Relaxed structures: NiSi on Si(001), with segregated Ge

The contact is strained to fit the semiconductor's face, in one or more orientations, and the learned potential PET-MAD chose the terminations. DFT then relaxed each cell, with the semiconductor's middle held.

A periodic cell with two interfaces (Ge2Ni32Si90), relaxed in r2SCAN:
124
Lattice="7.6929 0 0 0 7.6929 0 -2.6487 2.5173 33.0808" pbc="T T T"
Si 0 1.923 0.68
Si 3.846 1.923 0.68
Si 0 5.77 0.68
Si 3.846 5.77 0.68
Si 1.923 1.923 2.04
Si 5.77 1.923 2.04
Si 1.923 5.77 2.04
Si 5.77 5.77 2.04
Si 1.923 3.846 3.4
Si 5.77 3.846 3.4
Si 1.923 7.693 3.4
Si 5.77 7.693 3.4
Si 0 3.846 4.76
Si 3.846 3.846 4.76
Si 0 7.693 4.76
Si 3.846 7.693 4.76
Si 3.806 1.89 6.126
Si 0.031 1.95 6.101
Si -0.01 5.732 6.144
Si 3.85 5.797 6.119
Si 1.9 1.889 7.528
Ge 5.785 1.915 7.481
Si 5.747 5.735 7.525
Si 1.941 5.763 7.486
Si 2.211 3.843 8.878
Si 5.417 3.838 8.94
Si 1.573 7.654 8.91
Si 6.063 7.662 8.899
Si -0.005 3.452 9.609
Si 3.838 7.298 9.605
Ni 3.777 3.407 10.619
Ni -0.053 7.244 10.621
Ni 5.217 0.898 10.977
Si 2.968 1.319 11.024
Si -0.367 1.72 11.035
Ni 1.368 4.75 10.973
Si 6.809 5.165 11.019
Si 3.475 5.573 11.04
Si 5.336 2.632 12.425
Si 1.491 6.478 12.431
Ni 1.288 1.026 12.495
Si 2.191 3.224 12.489
Ni -0.148 3.453 12.538
Ni 5.134 4.872 12.496
Si 6.04 7.068 12.491
Ni 3.699 7.3 12.546
Si 2.904 1.234 14.131
Si -0.334 1.807 14.114
Ni 1.338 4.842 14.062
Si -0.942 5.079 14.131
Si 3.511 5.651 14.116
Ni 5.185 8.692 14.061
Ni 3.772 3.39 14.168
Ni -0.075 7.237 14.168
Si 5.394 2.569 15.729
Si 2.114 3.217 15.727
Ni -0.135 3.456 15.69
Si 1.546 6.415 15.728
Si 5.96 7.064 15.727
Ni 3.712 7.302 15.689
Ni 5.146 4.869 15.759
Ni 1.299 8.715 15.759
Si -0.342 1.857 17.34
Ni 3.751 3.403 17.308
Si -0.91 5.055 17.341
Si 3.503 5.703 17.339
Ni -0.095 7.25 17.308
Si 2.936 8.901 17.341
Ni 1.339 4.817 17.378
Ni 5.185 8.663 17.379
Si 2.145 3.196 18.938
Ni 5.124 4.885 18.901
Si 5.993 7.041 18.938
Ni 1.278 8.731 18.901
Si 5.385 2.624 18.952
Ni -0.134 3.433 19.006
Si 1.537 6.468 18.955
Ni 3.711 7.276 19.007
Ni 1.35 4.824 20.532
Ni 5.196 8.67 20.524
Si -0.288 1.8 20.639
Ni 3.761 3.405 20.575
Si -0.989 5.052 20.581
Si 3.56 5.646 20.646
Ni -0.086 7.251 20.575
Si 2.855 8.901 20.579
Si 5.42 2.705 22.03
Si 1.569 6.558 22.035
Si 5.926 6.958 22.045
Si 2.085 3.112 22.051
Ni -0.166 3.528 22.099
Ni 3.678 7.381 22.095
Ni 5.117 4.871 22.454
Ni 1.255 8.727 22.452
Si 1.208 4.827 23.462
Si 5.058 8.674 23.465
Si 3.478 4.448 24.136
Si -1.008 4.442 24.196
Si -0.372 8.324 24.166
Si 2.832 8.316 24.175
Si -0.7 6.396 25.55
Si -0.74 2.523 25.591
Si 3.146 2.551 25.551
Ge 3.108 6.371 25.595
Si 1.21 2.554 26.935
Si 5.043 2.489 26.96
Si 1.169 6.336 26.978
Si 5.086 6.397 26.953
Si 1.198 4.441 28.321
Si 5.044 4.441 28.321
Si 1.198 8.287 28.321
Si 5.044 8.287 28.321
Si -0.725 4.441 29.681
Si 3.121 4.441 29.681
Si -0.725 8.287 29.681
Si 3.121 8.287 29.681
Si -0.725 2.517 31.041
Si 3.121 2.517 31.041
Si -0.725 6.364 31.041
Si 3.121 6.364 31.041
Si 1.198 2.517 32.401
Si 5.044 2.517 32.401
Si 1.198 6.364 32.401
Si 5.044 6.364 32.401

A periodic cell with two interfaces (Ge2Ni62Si168), relaxed in r2SCAN:
232
Lattice="3.8464 7.6929 0 -7.6929 7.6929 0 -0.4506 -3.5718 41.4965" pbc="T T T"
Si 0 1.923 0.68
Si -3.846 5.77 0.68
Si 0 5.77 0.68
Si -3.846 9.616 0.68
Si 0 9.616 0.68
Si -3.846 13.463 0.68
Si -1.923 1.923 2.04
Si -5.77 5.77 2.04
Si -1.923 5.77 2.04
Si 1.923 5.77 2.04
Si -5.77 9.616 2.04
Si -1.923 9.616 2.04
Si -1.923 3.846 3.4
Si 1.923 3.846 3.4
Si -5.77 7.693 3.4
Si -1.923 7.693 3.4
Si 1.923 7.693 3.4
Si -1.923 11.539 3.4
Si 0 0 4.76
Si -3.846 3.846 4.76
Si 0 3.846 4.76
Si -3.846 7.693 4.76
Si 0 7.693 4.76
Si -3.846 11.539 4.76
Si -0.046 1.893 6.093
Si -3.822 5.792 6.115
Si 0.069 5.789 6.119
Si -3.863 9.599 6.142
Si -0.014 9.611 6.128
Si -3.815 13.49 6.145
Si -1.857 5.837 7.413
Si -5.841 9.5 7.44
Si -1.939 1.787 7.489
Si -5.736 5.861 7.484
Si -1.93 9.619 7.513
Ge 1.979 5.802 7.651
Si -1.85 3.829 8.578
Si 1.799 3.678 8.788
Si -1.947 11.63 8.78
Si -1.781 7.691 8.893
Si -5.865 7.715 8.983
Si 1.927 7.747 9.228
Si -3.751 4.092 9.791
Si -0.122 3.688 10.138
Si -3.771 8.126 10.06
Ni 0.096 -0.433 10.422
Si -0.089 7.85 10.581
Si -0.685 1.55 10.859
Si -3.076 5.985 10.934
Si -5.032 11.047 10.912
Si -2.952 12.09 10.85
Si -0.873 5.411 11.669
Si 2.443 6.134 11.719
Si -3.04 9.655 11.751
Si -3.655 3.299 11.942
Si -6.094 8.011 11.931
Ni 1.164 4.373 12.299
Ni -1.401 3.058 12.397
Ni -3.871 7.533 12.372
Ni -0.846 9.045 12.391
Ni -6.941 5.936 12.466
Ni 0.466 6.865 12.789
Ni -0.536 0.517 12.944
Ni -5.084 9.82 12.945
Ni -1.921 11.366 12.914
Ni -2.748 5.228 13.094
Si -2.663 1.37 13.48
Si -4.979 5.875 13.549
Si -1.896 7.45 13.612
Si -4.369 12.045 13.562
Si 0.395 2.76 13.684
Si 1.04 5.296 14.492
Si -4.274 8.335 14.532
Si -1.229 9.872 14.536
Si -1.933 3.732 14.591
Si -7.372 6.778 14.567
Ni 1.905 7.481 15.027
Ni -3.492 10.549 15.047
Ni -4.242 4.379 15.079
Ni -1.158 5.939 15.111
Ni -6.527 8.947 15.085
Ni -3.08 2.09 15.717
Ni 3.029 5.151 15.739
Ni 0.019 3.629 15.809
Ni -5.375 6.697 15.754
Ni -2.326 8.241 15.779
Si -0.829 1.399 16.289
Si -3.138 6.023 16.299
Si -0.048 7.578 16.285
Si -5.436 10.627 16.311
Si -2.375 12.173 16.269
Si 2.298 6.687 17.238
Si -3.843 3.599 17.259
Si -0.762 5.155 17.297
Si -6.145 8.197 17.284
Si -3.086 9.761 17.265
Ni -1.589 2.93 17.781
Ni 1.499 4.469 17.808
Ni -6.977 5.99 17.777
Ni -3.887 7.541 17.809
Ni -0.81 9.091 17.79
Ni -0.433 0.613 18.459
Ni -2.745 5.239 18.479
Ni 0.35 6.793 18.473
Ni -5.051 9.841 18.486
Ni -1.969 11.384 18.464
Si -2.69 1.315 19.011
Si 0.379 2.834 19.006
Si -5.007 5.9 19
Si -1.916 7.463 19.003
Si -4.227 12.06 19.007
Si -1.974 3.725 19.969
Si 1.104 5.264 19.976
Si -7.368 6.779 19.965
Si -4.288 8.318 19.992
Si -1.193 9.879 19.983
Ni 1.127 1.298 20.511
Ni -4.243 4.396 20.535
Ni -1.151 5.95 20.509
Ni 1.933 7.489 20.5
Ni -3.461 10.54 20.51
Ni -3.071 2.12 21.206
Ni -0.014 3.63 21.18
Ni 3.072 5.149 21.188
Ni -5.41 6.678 21.187
Ni -2.304 8.244 21.183
Si -6.213 4.467 21.734
Si -3.121 6.021 21.71
Si -0.039 7.607 21.7
Si -5.442 10.613 21.682
Si -0.827 1.423 21.755
Si -3.831 3.625 22.747
Si -0.747 5.18 22.69
Si 2.319 6.683 22.661
Si -6.196 8.178 22.693
Si -3.083 9.735 22.695
Ni 1.479 4.436 23.173
Ni -3.89 7.534 23.191
Ni -1.539 2.964 23.283
Ni -6.997 5.98 23.254
Ni -0.796 9.119 23.255
Ni -5.848 3.66 23.895
Ni -2.693 5.256 23.925
Ni 0.377 6.862 23.861
Ni -5.083 9.798 23.875
Ni -0.471 0.582 23.958
Si -4.993 5.888 24.397
Si -1.905 7.468 24.404
Si -4.258 11.996 24.405
Si -2.694 1.387 24.506
Si 0.438 2.776 24.467
Si 1.08 5.294 25.286
Si -4.298 8.334 25.38
Si 0.301 -0.991 25.497
Si -1.787 3.862 25.524
Si -1.229 9.839 25.507
Ni -4.381 4.355 25.903
Ni -1 6.072 25.946
Ni -3.46 10.538 25.938
Ni -1.999 -0.23 26.01
Ni 1.079 1.161 26.032
Ni -3.037 2.29 26.642
Ni 0.352 3.634 26.637
Ni 2.922 5.046 26.574
Ni -5.279 6.667 26.582
Ni -2.417 8.087 26.581
Si -0.901 1.69 26.995
Si -3.031 5.843 26.993
Si -6.363 4.724 27.054
Si -0.276 7.977 27.221
Si -5.305 10.303 27.236
Si 2.109 6.489 28.112
Si -5.975 8.052 28.3
Si -2.726 3.87 28.386
Ni -2.353 0.812 28.515
Si 1.491 4.335 28.69
Si -2.336 8.743 28.769
Si -2.404 11.13 28.985
Si -0.324 0.26 29.654
Ge -0.693 4.115 29.775
Si -4.251 8.047 29.919
Si -0.341 8.101 29.898
Si -4.319 4.087 30.08
Si -4.347 11.718 30.131
Si -0.381 -1.597 31.227
Si -0.463 2.14 31.177
Si -0.48 6.108 31.176
Si -4.27 6.1 31.266
Si -4.231 2.192 31.419
Si -4.362 9.818 31.451
Si 1.478 6.059 32.544
Si -6.192 6.073 32.639
Si -2.347 6.078 32.626
Si -2.297 2.173 32.682
Si 1.382 2.175 32.688
Si -2.365 9.866 32.705
Si -2.365 0.239 34.004
Si -6.207 4.136 34.004
Si -2.331 4.137 33.991
Si 1.462 4.15 33.971
Si -6.249 7.958 34.044
Si -2.368 7.954 34.049
Si -0.467 0.256 35.392
Si -4.274 4.124 35.358
Si -0.433 4.138 35.373
Si -4.306 7.966 35.384
Si -0.436 7.963 35.381
Si -4.3 11.819 35.353
Si -0.451 -1.649 36.737
Si -4.297 2.198 36.737
Si -0.451 2.198 36.737
Si -4.297 6.044 36.737
Si -0.451 6.044 36.737
Si -4.297 9.891 36.737
Si -2.374 2.198 38.097
Si 1.473 2.198 38.097
Si -6.22 6.044 38.097
Si -2.374 6.044 38.097
Si 1.473 6.044 38.097
Si -2.374 9.891 38.097
Si -2.374 0.275 39.457
Si -6.22 4.121 39.457
Si -2.374 4.121 39.457
Si 1.473 4.121 39.457
Si -6.22 7.967 39.457
Si -2.374 7.967 39.457
Si -0.451 0.275 40.817
Si -4.297 4.121 40.817
Si -0.451 4.121 40.817
Si -4.297 7.967 40.817
Si -0.451 7.967 40.817
Si -4.297 11.814 40.817

A periodic cell with two interfaces (Ge2Ni57Si156), relaxed in r2SCAN:
215
Lattice="3.8464 7.6929 0 -7.6929 7.6929 0 3.8633 1.8908 38.4342" pbc="T T T"
Si 0 1.923 0.68
Si -3.846 5.77 0.68
Si 0 5.77 0.68
Si -3.846 9.616 0.68
Si 0 9.616 0.68
Si -3.846 13.463 0.68
Si -1.923 5.77 2.04
Si 1.923 5.77 2.04
Si -5.77 9.616 2.04
Si -1.923 9.616 2.04
Si 1.923 9.616 2.04
Si -1.923 13.463 2.04
Si -1.923 3.846 3.4
Si 1.923 3.846 3.4
Si -5.77 7.693 3.4
Si -1.923 7.693 3.4
Si 1.923 7.693 3.4
Si -1.923 11.539 3.4
Si 0 3.846 4.76
Si -3.846 7.693 4.76
Si 0 7.693 4.76
Si 3.846 7.693 4.76
Si -3.846 11.539 4.76
Si 0 11.539 4.76
Si -0.002 1.925 6.126
Si -3.824 5.763 6.131
Si -0.027 5.777 6.125
Si -3.854 9.612 6.111
Si 0.025 9.621 6.112
Si -3.849 13.464 6.126
Si -1.911 9.559 7.43
Si 1.895 5.826 7.458
Si -5.772 9.624 7.479
Si 1.929 9.658 7.507
Si -1.907 13.435 7.468
Si -1.921 5.776 7.551
Si -5.672 7.681 8.796
Si 1.937 7.729 8.842
Si -1.989 11.455 8.766
Si -1.967 3.849 8.934
Ge 1.758 3.909 8.874
Si -1.851 7.726 8.897
Si 3.912 7.735 10.087
Si -3.896 11.558 10.122
Si -3.778 7.707 10.243
Si -0.144 11.416 10.172
Si 0.077 7.676 10.289
Si -0.152 3.806 10.462
Si -3.353 13.496 11.325
Si -3.831 5.685 11.432
Si -4.58 9.698 11.405
Si 0.742 1.79 11.545
Si 0.591 9.675 11.602
Si 0.382 5.739 11.736
Ni 3.676 7.558 12.512
Ni -2.805 8.715 12.544
Ni -1.016 11.065 12.549
Ni -3.61 11.624 12.516
Ni -1.816 5.644 12.581
Ni -0.318 7.812 12.593
Ni 2.719 10.242 12.563
Ni -1.756 13.809 12.804
Si 2.41 5.488 13.127
Si 1.793 8.378 13.419
Si -3.507 6.825 13.536
Si 1.074 11.53 13.453
Si -4.29 9.899 13.748
Si -1.274 9.261 14.085
Si 0.327 3.002 14.233
Si -0.431 6.084 14.244
Si -2.108 12.155 14.237
Si -2.678 15.362 14.261
Ni 2.82 6.997 15.047
Ni 2.055 10.13 15.136
Ni -4.155 11.727 15.138
Ni 1.223 4.897 15.171
Ni -2.525 5.494 15.21
Ni 0.408 8.032 15.184
Ni -3.321 8.498 15.231
Ni -0.354 11.072 15.219
Ni 1.945 1.847 15.337
Ni -1.102 14.042 15.279
Si -0.832 4.301 16.121
Si -1.621 7.372 16.142
Si 3.7 8.892 16.104
Si -2.473 10.454 16.123
Si -3.216 13.565 16.128
Si 1.444 6.617 16.831
Si 2.187 3.578 16.924
Si -4.743 8.102 16.921
Si 0.658 9.699 16.86
Si -0.097 12.736 16.911
Ni -1.868 5.667 17.798
Ni 3.516 7.224 17.788
Ni -0.23 7.809 17.84
Ni -2.65 8.748 17.787
Ni 2.746 10.279 17.777
Ni -1.022 10.865 17.843
Ni -3.419 11.843 17.793
Ni 1.292 1.643 17.858
Ni 0.521 4.757 17.881
Ni -1.79 13.919 17.865
Si 2.609 5.356 18.785
Si -3.539 6.859 18.8
Si 1.843 8.389 18.771
Si -4.309 9.96 18.774
Si 1.087 11.458 18.78
Si 0.307 3.031 19.503
Si -0.472 6.116 19.524
Si 4.926 7.628 19.512
Si -1.232 9.17 19.507
Si -2.002 12.234 19.523
Ni -3.322 8.584 20.414
Ni 2.061 10.072 20.436
Ni -4.08 11.672 20.439
Ni 1.293 13.166 20.444
Ni 1.981 1.839 20.495
Ni 1.196 4.926 20.514
Ni 2.822 7.038 20.462
Ni 0.432 7.983 20.51
Ni -0.33 11.046 20.485
Ni -1.107 14.122 20.519
Si -0.885 4.247 21.401
Si 4.49 5.862 21.434
Si -1.654 7.412 21.403
Si 3.754 8.906 21.397
Si -2.401 10.462 21.426
Si 2.231 3.54 22.142
Si 1.388 6.627 22.202
Si -4.707 8.16 22.151
Si 0.64 9.697 22.165
Si -0.154 12.707 22.169
Ni -1.897 5.665 22.946
Ni 0.553 4.666 23.077
Ni 3.499 7.259 23.1
Ni -2.635 8.78 23.088
Ni 5.167 9.369 23.103
Ni 2.755 10.198 23.052
Ni -3.421 11.849 23.084
Ni -1.792 13.966 23.131
Ni -0.302 7.888 23.197
Ni -1.029 10.815 23.229
Si -4.284 9.932 24.049
Si 1.113 11.429 24.041
Si 0.298 14.615 24.013
Si 1.752 8.323 24.119
Si 2.629 5.411 24.216
Si -0.419 6.044 24.595
Si 4.198 10.726 24.801
Si 4.952 7.665 24.856
Si -2.077 12.161 24.854
Si -1.441 9.305 25.198
Ni 1.384 13.239 25.375
Ni 2.103 9.984 25.554
Ni 3.542 3.936 25.73
Ni 5.883 9.491 25.696
Ni -1.149 13.988 25.66
Ni 1.12 4.929 25.787
Ni 2.873 7.21 25.791
Ni 0.29 7.745 25.844
Ni -0.235 11.362 25.829
Si -3.504 9.507 26.606
Si 4.484 5.799 26.73
Si -0.77 5.799 26.948
Si 3.906 9.519 26.894
Si 0.469 9.631 27.01
Si 0.37 13.412 27.261
Si 3.973 3.799 28.046
Si 3.87 11.528 28.117
Si 3.759 7.564 28.175
Si -0.038 7.669 28.243
Si 0.003 15.492 28.236
Si 0.038 11.447 28.409
Ge 2.003 3.857 29.476
Si 5.732 7.686 29.525
Si 1.896 7.595 29.593
Si -1.941 7.758 29.631
Si -1.942 11.501 29.606
Si 2.036 11.494 29.635
Si 1.961 9.55 30.95
Si 5.771 9.593 30.904
Si -1.906 13.461 30.916
Si 1.953 13.461 30.938
Si 1.957 5.723 30.976
Si -1.921 9.625 31.015
Si 0.02 5.735 32.314
Si 3.883 5.744 32.313
Si -3.864 9.583 32.316
Si 0.033 9.591 32.319
Si 3.875 9.579 32.309
Si 0.02 13.434 32.296
Si 3.863 3.814 33.674
Si 0.017 7.661 33.674
Si 3.863 7.661 33.674
Si 0.017 11.507 33.674
Si 3.863 11.507 33.674
Si 0.017 15.353 33.674
Si 1.94 3.814 35.034
Si -1.906 7.66 35.034
Si 1.94 7.661 35.034
Si 5.787 7.661 35.034
Si -1.906 11.507 35.034
Si 1.94 11.507 35.034
Si 1.94 5.737 36.394
Si -1.906 9.584 36.394
Si 1.94 9.584 36.394
Si 5.787 9.584 36.394
Si -1.906 13.43 36.394
Si 1.94 13.43 36.394
Si 0.017 5.737 37.754
Si 3.863 5.737 37.754
Si -3.83 9.584 37.754
Si 0.017 9.584 37.754
Si 3.863 9.584 37.754
Si 0.017 13.43 37.754

A periodic cell with two interfaces (Ge4Ni72Si188), relaxed in r2SCAN:
264
Lattice="3.8464 7.6929 0 -11.5393 3.8464 0 4.1358 -3.4632 40.3747" pbc="T T T"
Si -3.846 1.923 0.68
Si 0 1.923 0.68
Si -7.693 5.77 0.68
Si -3.846 5.77 0.68
Si 0 5.77 0.68
Si -7.693 9.616 0.68
Si -3.846 9.616 0.68
Si -5.77 1.923 2.04
Si -1.923 1.923 2.04
Si -9.616 5.77 2.04
Si -5.77 5.77 2.04
Si -1.923 5.77 2.04
Si 1.923 5.77 2.04
Si -5.77 9.616 2.04
Si -9.616 3.846 3.4
Si -5.77 3.846 3.4
Si -1.923 3.846 3.4
Si 1.923 3.846 3.4
Si -5.77 7.693 3.4
Si -1.923 7.693 3.4
Si 1.923 7.693 3.4
Si 0 0 4.76
Si -7.693 3.846 4.76
Si -3.846 3.846 4.76
Si 0 3.846 4.76
Si -7.693 7.693 4.76
Si -3.846 7.693 4.76
Si 0 7.693 4.76
Si -3.857 1.925 6.117
Si 0.037 1.927 6.117
Si -7.714 5.761 6.13
Si -3.864 5.768 6.103
Si 0.001 5.764 6.132
Si -7.658 9.621 6.117
Si -3.87 9.615 6.146
Si -1.902 1.895 7.419
Si 1.967 5.768 7.449
Si -5.782 1.978 7.486
Si 1.929 1.954 7.541
Si -1.958 5.741 7.464
Si -5.782 5.752 7.465
Si -5.782 9.564 7.559
Si -1.963 3.771 8.77
Si -1.936 7.708 8.756
Si -5.818 3.908 8.907
Si 2 3.926 8.872
Si -5.818 7.587 8.906
Ge 2.012 7.679 8.881
Ge -9.67 3.839 8.968
Si -0.014 3.863 10.036
Si -0.016 7.584 10.122
Si -3.837 7.86 10.103
Si -3.864 3.605 10.158
Si -7.711 4.082 10.344
Si -7.675 7.652 10.384
Si -0.039 -0.028 10.539
Si -4.53 1.698 11.434
Si -0.29 5.706 11.432
Si 0.332 2.087 11.484
Si -4.233 9.704 11.602
Si -6.628 9.568 11.704
Si -8.589 5.805 11.897
Si -3.207 4.014 12.34
Si -3.429 7.144 12.265
Si -2.296 0.714 12.384
Ni -7.314 4.06 12.644
Ni 3.755 3.973 12.746
Si 1.684 4.93 12.654
Ni 3.147 6.798 12.837
Ni -6.279 1.56 12.923
Ni -1.357 2.662 13.007
Ni -1.847 5.715 13.029
Ni 1.733 -0.079 13.469
Ni 1.293 2.856 13.457
Ni -5.101 8.203 13.503
Ni -3.799 1.966 13.602
Ni -4.376 5.456 13.601
Ni 0.6 6.59 13.619
Si -6.466 6.228 13.902
Si -5.604 3.462 14.03
Si -0.103 1.075 14.145
Si -0.558 4.353 14.247
Si 4.525 5.6 14.217
Si -1.318 7.714 14.169
Si -8.021 4.17 14.828
Si 2.935 3.503 14.969
Si -3.445 8.828 15.003
Si -2.156 2.373 15.143
Si 2.296 6.794 15.081
Si -2.742 5.643 15.163
Ni 1.641 1.516 15.637
Ni -5.367 9.922 15.641
Ni -3.452 0.395 15.706
Ni -4.065 3.638 15.688
Ni 1.076 4.811 15.666
Ni -4.751 6.793 15.677
Ni -7.315 5.952 16.189
Ni -6.653 3.043 16.305
Ni 3.565 5.351 16.325
Ni -0.894 0.917 16.367
Ni -1.486 4.2 16.423
Ni -2.137 7.509 16.374
Si 0.404 2.936 16.946
Si 1.025 -0.283 16.966
Si -4.721 1.815 16.954
Si -5.335 4.988 16.977
Si -0.234 6.227 16.95
Si -6.017 8.1 16.964
Si 2.564 1.779 17.771
Si -8.3 2.512 17.801
Si -3.82 7.038 17.817
Si -2.571 0.559 17.862
Si -3.175 3.805 17.879
Si 1.918 4.995 17.861
Ni -6.375 1.378 18.45
Ni 3.856 3.794 18.426
Ni -0.643 -0.686 18.452
Ni -1.263 2.54 18.457
Ni -7.021 4.559 18.45
Ni -1.898 5.828 18.459
Ni 1.938 -0.017 19.135
Ni 1.291 3.149 19.116
Ni 0.649 6.402 19.133
Ni -5.097 8.384 19.137
Ni -3.82 1.97 19.154
Ni -4.444 5.214 19.156
Si -0.005 1.146 19.748
Si -0.641 4.386 19.726
Si -1.263 7.656 19.735
Si -5.732 3.193 19.754
Si 4.486 5.644 19.752
Si -6.382 6.36 19.776
Si -2.151 2.341 20.642
Si 2.951 3.592 20.606
Si -7.926 4.298 20.624
Si -2.771 5.601 20.646
Si 2.313 6.789 20.633
Si -3.419 8.823 20.619
Ni -3.441 0.335 21.227
Ni 1.665 1.58 21.236
Ni -9.218 2.253 21.236
Ni 1.024 4.767 21.223
Ni -4.068 3.588 21.257
Ni -4.713 6.807 21.257
Ni -0.886 0.924 21.933
Ni 4.245 2.293 21.949
Ni -6.627 2.952 21.932
Ni -1.523 4.165 21.923
Ni 3.595 5.404 21.929
Ni -2.151 7.451 21.92
Si -4.682 1.742 22.535
Si -5.351 4.97 22.541
Si -0.243 6.185 22.493
Si 1.033 -0.248 22.551
Si 0.394 2.947 22.558
Si -5.998 8.151 22.599
Si -2.547 0.497 23.419
Si 2.574 1.849 23.419
Si -8.302 2.522 23.402
Si -3.181 3.772 23.445
Si 1.912 5 23.399
Si -3.819 7.03 23.416
Ni -6.363 1.368 24.019
Ni -1.274 2.496 24.042
Ni -1.923 5.803 23.967
Ni -0.621 -0.732 24.057
Ni 3.867 3.914 24.135
Ni -7.005 4.586 24.07
Ni 1.949 0.015 24.707
Ni -3.789 1.906 24.695
Ni 1.317 3.208 24.697
Ni -4.499 5.184 24.737
Ni 0.64 6.365 24.686
Ni -5.068 8.411 24.725
Si 0.045 1.152 25.317
Si -5.705 3.177 25.308
Si -0.669 4.372 25.251
Si -1.253 7.624 25.271
Si -6.383 6.427 25.418
Si 4.563 5.723 25.451
Si -2.852 5.663 26.139
Si 3.53 0.444 26.208
Si -7.164 1.193 26.228
Si -2.066 2.279 26.287
Si 2.198 6.557 26.284
Si 3.015 3.686 26.428
Ni -3.435 0.355 26.795
Ni 1.634 1.787 26.83
Ni -4.004 3.394 26.767
Ni 0.959 4.558 26.812
Ni 2.436 -1.622 26.866
Ni -4.736 7.114 26.913
Ni -0.827 0.703 27.447
Ni -1.566 4.335 27.381
Ni -2.069 7.333 27.431
Ni -6.568 3.128 27.521
Ni 4.316 2.1 27.63
Ni 3.805 5.713 27.627
Si -5.141 5.037 27.696
Si -4.89 1.59 28.082
Si -0.039 2.781 28.091
Si -0.184 6.07 28.091
Si 1.165 -0.123 28.22
Si 5.149 4.106 28.533
Si 3.365 0.367 28.856
Si -3.181 4.196 28.935
Si -3.816 7.864 28.924
Ge -2.508 0.419 29.017
Si 4.177 5.981 29.946
Si -7.322 2.252 29.967
Si 4.157 2.351 30.034
Si -3.593 2.298 30.236
Si -3.531 6.046 30.34
Si 0.252 3.117 30.371
Si 0.269 5.545 30.366
Ge 2.242 -1.57 31.423
Si 2.237 2.445 31.447
Si 2.282 6.131 31.435
Si -5.537 2.289 31.533
Si -5.533 6.04 31.528
Si -1.626 2.388 31.595
Si -1.61 6.135 31.655
Si -1.591 0.381 32.825
Si 2.193 0.442 32.783
Si -5.469 0.394 32.922
Si -5.537 4.182 32.927
Si 6.063 4.172 32.855
Si 2.28 4.273 32.919
Si -1.681 4.242 33.016
Si -3.516 0.389 34.232
Si 0.308 0.388 34.219
Si 4.072 0.378 34.24
Si -3.566 8.067 34.246
Si -3.616 4.229 34.298
Si 0.318 4.232 34.264
Si 4.179 4.233 34.27
Si 0.289 -1.54 35.615
Si 4.136 -1.54 35.615
Si -3.557 2.307 35.615
Si 0.289 2.307 35.615
Si 4.136 2.307 35.615
Si -3.557 6.153 35.615
Si 0.289 6.153 35.615
Si 2.213 -1.54 36.975
Si -5.48 2.307 36.975
Si -1.634 2.307 36.975
Si 2.213 2.307 36.975
Si 6.059 2.307 36.975
Si -1.634 6.153 36.975
Si 2.213 6.153 36.975
Si -5.48 0.383 38.335
Si -1.634 0.383 38.335
Si 2.213 0.383 38.335
Si -5.48 4.23 38.335
Si -1.634 4.23 38.335
Si 2.213 4.23 38.335
Si 6.059 4.23 38.335
Si -3.557 0.383 39.695
Si 0.289 0.383 39.695
Si 4.136 0.383 39.695
Si -3.557 4.23 39.695
Si 0.289 4.23 39.695
Si 4.136 4.23 39.695
Si -3.557 8.076 39.695
